Relaxed structures: Rb2CuMnCl6

In Rb2CuMnCl6, every Mn atom was replaced by V, Co or Ni. Each began in the structure of Rb2CuMnCl6, and the atoms and the lattice relaxed within its symmetry.

Rb2CuMnCl6 (P-3m1), spin-polarized, unstable to distortion according to a learned potential, relaxed in PBEsol (GPAW) (doubtful):
{"group": "P-3m1", "cell": {"a": 6.915, "c": 5.844}, "sites": [["Cl", "6i", 0.1628, 0.3256, 0.7439], ["Cu", "1a", 0, 0, 0], ["Mn", "1b", 0, 0, 0.5], ["Rb", "2d", "1/3", "2/3", 0.2505]]}

Rb2CuVCl6 (P-3m1), spin-polarized, relaxed in PBEsol (GPAW):
{"group": "P-3m1", "cell": {"a": 6.947, "c": 5.795}, "sites": [["Cl", "6i", 0.1618, 0.3236, 0.7375], ["Cu", "1a", 0, 0, 0], ["Rb", "2d", "1/3", "2/3", 0.2513], ["V", "1b", 0, 0, 0.5]]}

Rb2CuNiCl6 (P-3m1), spin-polarized, unstable to distortion according to a learned potential, relaxed in PBEsol (GPAW) (doubtful):
{"group": "P-3m1", "cell": {"a": 6.842, "c": 5.808}, "sites": [["Cl", "6i", 0.1598, 0.3196, 0.7418], ["Cu", "1a", 0, 0, 0], ["Ni", "1b", 0, 0, 0.5], ["Rb", "2d", "1/3", "2/3", 0.2502]]}
